Relaxed structures from a DFT study of Sn on Si's site next to interstitial F in Si (Fd-3m)

They can include metastable forms, forms that only their symmetry keeps from distorting, and reference structures, such as a clean host or a free molecule. Many lattices were held, and may come from another functional. Learned potentials proposed many of the starting structures, and made any amorphous part.

A supercell with the defect (1 F, 63 Si and 1 Sn atoms, charge -1), relaxed in r2SCAN:
65
Lattice="10.8884 0 0 0 0 10.8885 0 -10.8885 0" pbc="T T T"
Si 6.188 -10.28 0.619
Si 3.33 -7.423 0.618
Si 0.673 -10.2 0.651
Si 8.843 -7.49 0.685
Si 6.12 -4.767 0.686
Si 0.661 -4.749 0.677
Si 8.862 -2.061 0.677
Si 3.41 -2.049 0.651
Si 10.214 -8.848 2.041
Si 2.02 -6.094 2.022
Si 7.492 -6.119 2.047
Si 4.763 -3.396 2.042
Si 10.188 -3.423 2.039
Si 1.998 -0.724 1.963
Si 7.518 -0.702 2.023
Sn 4.659 -8.952 2.148
Si 8.839 -10.207 3.401
Si 0.671 -7.457 3.395
Si 3.404 -4.771 3.401
Si 8.842 -4.769 3.401
Si 0.649 -2.074 3.372
Si 6.155 -2.05 3.396
Si 6.188 -7.422 3.476
Si 3.158 -10.453 3.648
F 2.118 -0.608 4.689
Si 1.997 -8.769 4.807
Si 7.517 -8.83 4.784
Si 4.781 -6.094 4.784
Si 10.201 -6.116 4.764
Si 2.049 -3.415 4.758
Si 7.495 -3.41 4.764
Si 4.843 -0.725 4.808
Si 10.197 -0.674 4.758
Si 6.154 -10.202 6.133
Si 3.409 -7.457 6.133
Si 8.86 -7.483 6.143
Si 0.686 -4.766 6.119
Si 6.128 -4.751 6.143
Si 8.845 -2.036 6.119
Si 0.647 -10.176 6.159
Si 3.436 -2.076 6.159
Si 4.763 -8.848 7.479
Si 10.187 -8.842 7.508
Si 2.041 -6.115 7.491
Si 7.486 -6.125 7.487
Si 4.77 -3.424 7.508
Si 10.215 -3.396 7.478
Si 2.047 -0.676 7.497
Si 7.496 -0.681 7.491
Si 0.662 -7.48 8.834
Si 8.848 -4.762 8.844
Si 6.131 -2.06 8.834
Si 0.686 -2.037 8.85
Si 3.403 -10.207 8.854
Si 8.841 -10.206 8.852
Si 6.119 -7.491 8.851
Si 3.405 -4.769 8.852
Si 7.492 -8.852 10.202
Si 2.021 -8.827 10.176
Si 4.758 -6.118 10.202
Si 10.206 -6.123 10.208
Si 2.042 -3.409 10.199
Si 7.488 -3.405 10.208
Si 4.784 -0.701 10.176
Si 10.202 -0.68 10.199

A supercell with the defect (1 F, 63 Si and 1 Sn atoms, charge -1), relaxed in HSE06:
65
Lattice="10.8884 0 0 0 0 10.8885 0 -10.8885 0" pbc="T T T"
Si 6.188 -10.28 0.619
Si 3.332 -7.424 0.619
Si 0.673 -10.2 0.652
Si 8.844 -7.491 0.686
Si 6.12 -4.768 0.686
Si 0.662 -4.749 0.678
Si 8.862 -2.062 0.678
Si 3.411 -2.049 0.652
Si 10.215 -8.848 2.042
Si 2.021 -6.093 2.022
Si 7.493 -6.118 2.047
Si 4.763 -3.397 2.042
Si 10.191 -3.421 2.041
Si 2 -0.723 1.964
Si 7.518 -0.702 2.022
Sn 4.659 -8.953 2.148
Si 8.839 -10.208 3.401
Si 0.671 -7.457 3.395
Si 3.403 -4.772 3.401
Si 8.842 -4.769 3.401
Si 0.651 -2.07 3.375
Si 6.153 -2.051 3.396
Si 6.187 -7.424 3.476
Si 3.156 -10.453 3.649
F 2.112 -0.605 4.69
Si 1.998 -8.768 4.807
Si 7.517 -8.83 4.784
Si 4.782 -6.094 4.784
Si 10.201 -6.116 4.764
Si 2.048 -3.413 4.758
Si 7.495 -3.409 4.764
Si 4.839 -0.724 4.806
Si 10.197 -0.674 4.758
Si 6.152 -10.202 6.133
Si 3.409 -7.457 6.134
Si 8.86 -7.484 6.144
Si 0.686 -4.766 6.119
Si 6.127 -4.751 6.144
Si 8.845 -2.037 6.119
Si 0.65 -10.178 6.156
Si 3.431 -2.073 6.156
Si 4.763 -8.848 7.48
Si 10.189 -8.843 7.506
Si 2.041 -6.115 7.491
Si 7.486 -6.125 7.487
Si 4.768 -3.422 7.506
Si 10.215 -3.396 7.479
Si 2.046 -0.675 7.497
Si 7.495 -0.681 7.491
Si 0.661 -7.481 8.834
Si 8.849 -4.763 8.844
Si 6.13 -2.061 8.834
Si 0.685 -2.037 8.85
Si 3.403 -10.208 8.855
Si 8.842 -10.207 8.852
Si 6.12 -7.491 8.852
Si 3.405 -4.769 8.852
Si 7.494 -8.852 10.201
Si 2.022 -8.827 10.176
Si 4.759 -6.117 10.201
Si 10.206 -6.123 10.208
Si 2.043 -3.408 10.199
Si 7.488 -3.405 10.208
Si 4.785 -0.701 10.176
Si 10.202 -0.68 10.199

A supercell with the defect (1 F, 63 Si and 1 Sn atoms, charge -1), relaxed in PBEsol:
65
Lattice="10.8884 0 0 0 0 10.8885 0 -10.8885 0" pbc="T T T"
Si 6.187 -10.277 0.62
Si 3.334 -7.424 0.619
Si 0.674 -10.198 0.652
Si 8.845 -7.49 0.685
Si 6.121 -4.766 0.685
Si 0.661 -4.747 0.676
Si 8.864 -2.062 0.676
Si 3.413 -2.048 0.652
Si 10.214 -8.848 2.043
Si 2.021 -6.092 2.019
Si 7.492 -6.119 2.045
Si 4.763 -3.396 2.043
Si 10.19 -3.422 2.041
Si 1.998 -0.724 1.965
Si 7.519 -0.702 2.02
Sn 4.652 -8.959 2.153
Si 8.838 -10.208 3.401
Si 0.673 -7.455 3.393
Si 3.404 -4.774 3.4
Si 8.841 -4.769 3.4
Si 0.652 -2.072 3.377
Si 6.156 -2.049 3.393
Si 6.186 -7.425 3.471
Si 3.156 -10.454 3.65
F 2.096 -0.626 4.71
Si 1.997 -8.769 4.807
Si 7.518 -8.828 4.782
Si 4.784 -6.094 4.782
Si 10.201 -6.115 4.764
Si 2.05 -3.416 4.758
Si 7.495 -3.409 4.764
Si 4.842 -0.725 4.807
Si 10.196 -0.674 4.758
Si 6.154 -10.199 6.132
Si 3.411 -7.457 6.132
Si 8.861 -7.483 6.144
Si 0.686 -4.766 6.119
Si 6.127 -4.75 6.143
Si 8.845 -2.036 6.119
Si 0.649 -10.18 6.157
Si 3.432 -2.073 6.156
Si 4.762 -8.848 7.48
Si 10.188 -8.844 7.507
Si 2.042 -6.115 7.491
Si 7.486 -6.125 7.485
Si 4.767 -3.423 7.507
Si 10.215 -3.395 7.478
Si 2.047 -0.675 7.498
Si 7.495 -0.68 7.491
Si 0.662 -7.48 8.832
Si 6.12 -7.49 8.85
Si 8.849 -4.762 8.843
Si 6.131 -2.06 8.833
Si 3.403 -10.207 8.857
Si 8.84 -10.206 8.853
Si 3.405 -4.77 8.853
Si 0.686 -2.036 8.85
Si 2.022 -8.825 10.176
Si 7.492 -8.85 10.202
Si 4.761 -6.118 10.202
Si 10.207 -6.122 10.207
Si 2.043 -3.408 10.199
Si 7.488 -3.404 10.207
Si 4.786 -0.7 10.176
Si 10.203 -0.679 10.199

A supercell with the defect (1 F, 63 Si and 1 Sn atoms, charge -1), relaxed in RPBE:
65
Lattice="10.8884 0 0 0 0 10.8885 0 -10.8885 0" pbc="T T T"
Si 6.194 -10.282 0.613
Si 3.329 -7.417 0.612
Si 0.675 -10.199 0.652
Si 8.845 -7.49 0.685
Si 6.121 -4.766 0.685
Si 0.661 -4.748 0.676
Si 8.863 -2.061 0.676
Si 3.412 -2.047 0.652
Si 10.215 -8.848 2.043
Si 2.019 -6.092 2.021
Si 7.494 -6.117 2.044
Si 4.763 -3.396 2.043
Si 10.189 -3.422 2.039
Si 1.998 -0.724 1.967
Si 7.519 -0.703 2.021
Sn 4.663 -8.948 2.144
Si 8.837 -10.207 3.4
Si 0.673 -7.456 3.394
Si 3.404 -4.774 3.4
Si 8.842 -4.768 3.4
Si 0.648 -2.075 3.377
Si 6.155 -2.05 3.394
Si 6.194 -7.417 3.478
Si 3.169 -10.441 3.638
F 2.093 -0.628 4.714
Si 1.997 -8.77 4.808
Si 7.518 -8.829 4.784
Si 4.782 -6.093 4.784
Si 10.201 -6.116 4.764
Si 2.048 -3.421 4.759
Si 7.494 -3.41 4.764
Si 4.841 -0.725 4.807
Si 10.191 -0.674 4.759
Si 6.153 -10.2 6.132
Si 3.41 -7.458 6.132
Si 8.86 -7.483 6.144
Si 0.685 -4.768 6.12
Si 6.128 -4.75 6.144
Si 8.843 -2.037 6.12
Si 0.647 -10.179 6.159
Si 3.432 -2.075 6.159
Si 4.762 -8.849 7.479
Si 10.187 -8.841 7.507
Si 2.042 -6.116 7.492
Si 7.486 -6.125 7.486
Si 4.769 -3.423 7.507
Si 10.215 -3.396 7.479
Si 2.046 -0.677 7.503
Si 7.495 -0.681 7.492
Si 0.661 -7.479 8.833
Si 6.12 -7.491 8.85
Si 8.848 -4.762 8.843
Si 6.131 -2.061 8.833
Si 3.404 -10.207 8.856
Si 8.842 -10.206 8.851
Si 3.405 -4.768 8.851
Si 0.685 -2.038 8.852
Si 2.021 -8.827 10.175
Si 7.495 -8.85 10.2
Si 4.761 -6.116 10.2
Si 10.206 -6.123 10.207
Si 2.043 -3.409 10.2
Si 7.488 -3.404 10.207
Si 4.784 -0.702 10.175
Si 10.202 -0.679 10.2
